Relaxed structures: P-6m2 WN(10-12) on F-43m BeTe(100)

2 cells of WN(10-12) on 2 of BeTe(100), with [10-1-1] along [001]; the film is strained by −0.8% and −1.2% in the plane and +1.2% along its normal. The learned potential PET-MAD placed the film on the substrate, for up to three pairs of terminations. DFT then relaxed up to 6 Å on each side of the interface, with the rest of the substrate held and the rest of the film rigid, and the same atoms of each slab alone.

The interface (14 Be, 20 N, 14 Te and 20 W atoms), relaxed in r2SCAN+rVV10:
68
Lattice="3.9915 3.9915 0 -3.9915 3.9915 0 0 0 44.8" pbc="T T F"
Te -1.991 3.789 6.871
Te 1.998 4.192 6.873
Be -1.915 5.987 7.116
Be 0.003 0.01 8.336
Be 0.004 3.984 8.338
Te 0.015 1.995 9.794
Te -0.015 5.99 9.785
Be -1.996 1.996 11.191
Be 1.996 1.996 11.191
Te -1.996 3.992 12.602
Te 1.996 3.992 12.602
Be 0 0 14.014
Be 0 3.991 14.014
Te 0 1.996 15.425
Te 0 5.987 15.425
Be -1.996 1.996 16.836
Be 1.996 1.996 16.836
Te -1.996 3.992 18.247
Te 1.996 3.992 18.247
Be -0.002 4.015 19.642
Be -0.003 7.961 19.661
Te -0.013 2.013 21.01
Te -0.009 5.972 21.111
Be 1.909 1.913 22.445
Be -1.932 2.01 22.47
Te 2.063 3.945 23.883
Te -2.107 3.98 23.899
Be -0.152 4.888 25.004
W -0.072 7.414 26.039
W 1.898 5.418 26.233
N -0.061 1.553 26.896
N -2.137 3.51 27.012
W 1.341 3.004 27.323
W -0.676 5.016 27.374
N -0.66 7.014 28.148
N 1.317 4.976 28.152
W -1.116 2.492 28.572
W -3.146 4.495 28.566
N 0.853 2.503 29.387
N -1.16 4.47 29.455
W 2.329 3.991 29.832
W 0.338 5.982 29.84
N -1.654 1.993 30.635
N -3.64 3.999 30.656
W -0.113 3.496 31.099
W -2.145 5.529 31.073
N 1.863 3.512 31.929
N -0.133 5.508 31.929
W -0.628 1.022 32.349
W -2.624 3.017 32.349
N -0.621 3.025 33.18
N -2.616 5.021 33.18
W 0.894 4.54 33.602
W -1.102 6.535 33.602
N 2.886 4.537 34.477
N 0.89 6.532 34.477
W 0.371 2.022 34.816
W -1.625 4.018 34.816
N 0.381 4.026 35.601
N -1.615 6.022 35.601
W 1.908 5.559 36.167
W -0.087 7.554 36.167
N -0.105 1.55 36.798
N -2.101 3.545 36.798
W 1.356 3.014 37.232
W -0.64 5.01 37.232
N 1.163 4.819 37.968
N -0.833 6.815 37.968

The strained slab of P-6m2 WN(10-12) alone (20 N and 20 W atoms), relaxed in r2SCAN+rVV10:
40
Lattice="3.9915 3.9915 0 -3.9915 3.9915 0 0 0 25.6" pbc="T T F"
W 1.787 5.478 6.941
W -0.209 7.474 6.941
N -0.123 1.573 7.618
N -2.119 3.568 7.618
W 1.309 3.005 7.995
W -0.687 5 7.995
N 1.269 4.96 8.838
N -0.726 6.956 8.838
W -1.179 2.512 9.248
W -3.174 4.508 9.248
N 0.802 2.497 10.126
N -1.193 4.493 10.126
W 2.293 3.988 10.513
W 0.298 5.984 10.513
N -1.697 1.994 11.302
N -3.693 3.99 11.302
W -0.185 3.506 11.796
W -2.181 5.502 11.796
N 1.816 3.512 12.615
N -0.18 5.507 12.615
W -0.675 1.021 13.035
W -2.671 3.016 13.035
N -0.667 3.024 13.866
N -2.663 5.02 13.866
W 0.847 4.539 14.288
W -1.149 6.535 14.288
N 2.839 4.536 15.163
N 0.844 6.531 15.163
W 0.325 2.021 15.501
W -1.671 4.017 15.501
N 0.334 4.025 16.286
N -1.661 6.021 16.286
W 1.862 5.558 16.853
W -0.134 7.553 16.853
N -0.152 1.549 17.484
N -2.147 3.545 17.484
W 1.31 3.013 17.918
W -0.686 5.009 17.918
N 1.116 4.818 18.654
N -0.879 6.814 18.654

The interface (14 Be, 20 N, 14 Te and 20 W atoms), relaxed in r2SCAN+rVV10:
68
Lattice="3.9915 3.9915 0 -3.9915 3.9915 0 0 0 46.08" pbc="T T F"
Te -1.99 3.984 6.883
Be -3.439 3.992 8.641
Be -0.546 3.994 8.648
Te 0 1.996 9.894
Te 0.002 5.991 9.896
Be 1.996 2.022 11.318
Be 1.996 5.963 11.319
Te -1.996 3.992 12.721
Te 1.996 3.992 12.721
Be 0 0 14.132
Be 0 3.991 14.132
Te 0 1.996 15.544
Te 0 5.987 15.544
Be -1.996 1.996 16.955
Be 1.996 1.996 16.955
Te -1.996 3.992 18.366
Te 1.996 3.992 18.366
Be 0 0 19.777
Be 0 3.991 19.777
Te 0 1.995 21.145
Te -0.015 5.983 21.214
Be 1.922 1.932 22.602
Be -1.943 2.051 22.562
Te 1.981 4.014 23.9
Te -2.036 3.954 24.086
Be -0.226 7.138 25.337
Be 0.129 4.586 25.426
Te 0.079 2.033 26.309
W -0.197 5.893 27.447
W 1.738 3.856 27.511
N 1.703 5.877 28.341
N 3.743 3.851 28.412
W -0.771 3.34 28.582
W 1.217 1.331 28.653
N 1.204 3.34 29.495
N -0.797 5.313 29.532
W 2.708 4.853 29.94
W 0.713 6.821 29.956
N -1.277 2.837 30.727
N 0.716 0.847 30.761
W 2.202 2.337 31.171
W 0.197 4.316 31.173
N 2.204 4.327 31.991
N 0.216 6.329 32.008
W -0.265 1.865 32.438
W -2.259 3.847 32.437
N 1.723 1.854 33.27
N -0.273 3.85 33.27
W 3.223 3.355 33.69
W 1.227 5.351 33.69
N -0.76 1.367 34.521
N -2.756 3.363 34.521
W 0.754 2.881 34.942
W -1.242 4.877 34.942
N 2.746 2.878 35.818
N 0.75 4.874 35.818
W 0.231 0.364 36.156
W -1.764 2.36 36.156
N 0.241 2.368 36.941
N -1.754 4.364 36.941
W 1.769 3.9 37.507
W -0.227 5.896 37.507
N 3.747 3.883 38.138
N 1.751 5.879 38.138
W 1.216 1.356 38.572
W -0.78 3.352 38.572
N 1.023 3.161 39.309
N -0.973 5.156 39.309
